Relaxed surfaces of DyNiGe (Pnma)

Miller indices refer to the conventional cell with roughly a = 6.9 Å, b = 4.2 Å, c = 7.2 Å. A slab's termination, or an adsorbate's site, needn't be the most stable one. Unless it was free, the lattice is the bulk crystal's, which may come from another functional.

A (101) slab with O added as an adsorbate (16 Dy, 16 Ge, 16 Ni and 1 O atoms), relaxed in RPBE with the first 24 atoms held:
49
Lattice="8.5418 0 0 0 10.1635 0 0 0 23.4658" pbc="T T F"
Dy 1.068 4.192 6.536
Dy 5.339 4.192 6.536
Dy 3.203 9.269 6.512
Dy 7.474 9.269 6.512
Ge 3.203 2.148 6.565
Ge 7.474 2.148 6.565
Ni 1.068 7.319 7.022
Ni 5.339 7.319 7.022
Ge 3.203 6.261 7.232
Ge 7.474 6.261 7.232
Ni 1.068 1.271 7.314
Ni 5.339 1.271 7.314
Ni 3.203 4.07 8.498
Ni 7.474 4.07 8.498
Ge 1.068 9.231 8.516
Ge 5.339 9.231 8.516
Ni 3.203 8.234 9.344
Ni 7.474 8.234 9.344
Dy 3.203 1.062 9.431
Dy 7.474 1.062 9.431
Ge 1.068 3.138 9.362
Ge 5.339 3.138 9.362
Dy 1.068 6.191 9.506
Dy 5.339 6.191 9.506
Dy 7.474 3.972 11.442
Dy 3.203 3.947 11.488
Dy 1.073 9.125 11.543
Dy 5.334 9.125 11.543
Ge 3.203 7.013 11.591
Ge 7.474 7.042 11.602
Ni 1.039 1.963 11.67
Ni 5.367 1.963 11.67
Ge 3.203 0.941 12.353
Ni 1.06 6.091 12.456
Ni 5.347 6.091 12.456
Ge 7.474 0.887 12.565
Ni 3.203 8.807 13.546
Ge 1.057 3.871 13.64
Ge 5.349 3.871 13.64
Ni 7.474 8.82 13.618
Ni 7.474 2.822 13.914
Ni 3.203 2.963 14.153
Dy 3.203 5.923 14.414
Dy 7.474 5.931 14.422
Ge 1.063 7.971 14.374
Ge 5.343 7.971 14.374
Dy 1.356 0.859 14.651
Dy 5.05 0.859 14.651
O 3.203 1.46 15.538

A (101) slab (16 Dy, 16 Ge and 16 Ni atoms), relaxed in RPBE with the first 24 atoms held:
48
Lattice="8.5418 0 0 0 10.1635 0 0 0 23.4658" pbc="T T F"
Dy 1.068 4.192 6.536
Dy 5.339 4.192 6.536
Dy 3.203 9.269 6.512
Dy 7.474 9.269 6.512
Ge 3.203 2.148 6.565
Ge 7.474 2.148 6.565
Ni 1.068 7.319 7.022
Ni 5.339 7.319 7.022
Ge 3.203 6.261 7.232
Ge 7.474 6.261 7.232
Ni 1.068 1.271 7.314
Ni 5.339 1.271 7.314
Ni 3.203 4.07 8.498
Ni 7.474 4.07 8.498
Ge 1.068 9.231 8.516
Ge 5.339 9.231 8.516
Ni 3.203 8.234 9.344
Ni 7.474 8.234 9.344
Dy 3.203 1.062 9.431
Dy 7.474 1.062 9.431
Ge 1.068 3.138 9.362
Ge 5.339 3.138 9.362
Dy 1.068 6.191 9.506
Dy 5.339 6.191 9.506
Dy 3.203 3.976 11.458
Dy 7.474 3.978 11.458
Dy 1.068 9.107 11.534
Dy 5.338 9.107 11.534
Ni 1.068 1.94 11.632
Ni 5.339 1.94 11.632
Ge 3.203 7.034 11.605
Ge 7.474 7.035 11.606
Ge 7.474 0.929 12.449
Ge 3.203 0.929 12.45
Ni 1.068 6.093 12.464
Ni 5.338 6.093 12.464
Ni 3.203 8.889 13.639
Ni 7.474 8.89 13.639
Ge 1.068 3.909 13.724
Ge 5.338 3.909 13.724
Ni 3.203 2.836 13.938
Ni 7.474 2.838 13.935
Dy 3.203 5.971 14.431
Dy 7.474 5.97 14.432
Ge 1.067 8.014 14.396
Ge 5.339 8.014 14.396
Dy 1.068 0.899 14.453
Dy 5.338 0.899 14.453
